Relaxed crystal structures

Ti2GeSi3 (Pmmn), relaxed in revTPSS:
{"group": "Pmmn", "origin": 2, "cell": {"a": 3.545, "b": 3.58, "c": 13.546}, "sites": [["Ti", "2a", 0.25, 0.25, 0.1462], ["Ti", "2b", 0.25, 0.75, 0.355], ["Ge", "2a", 0.25, 0.25, 0.8098], ["Si", "2a", 0.25, 0.25, 0.4997], ["Si", "2b", 0.25, 0.75, 0.0001], ["Si", "2b", 0.25, 0.75, 0.6837]]}
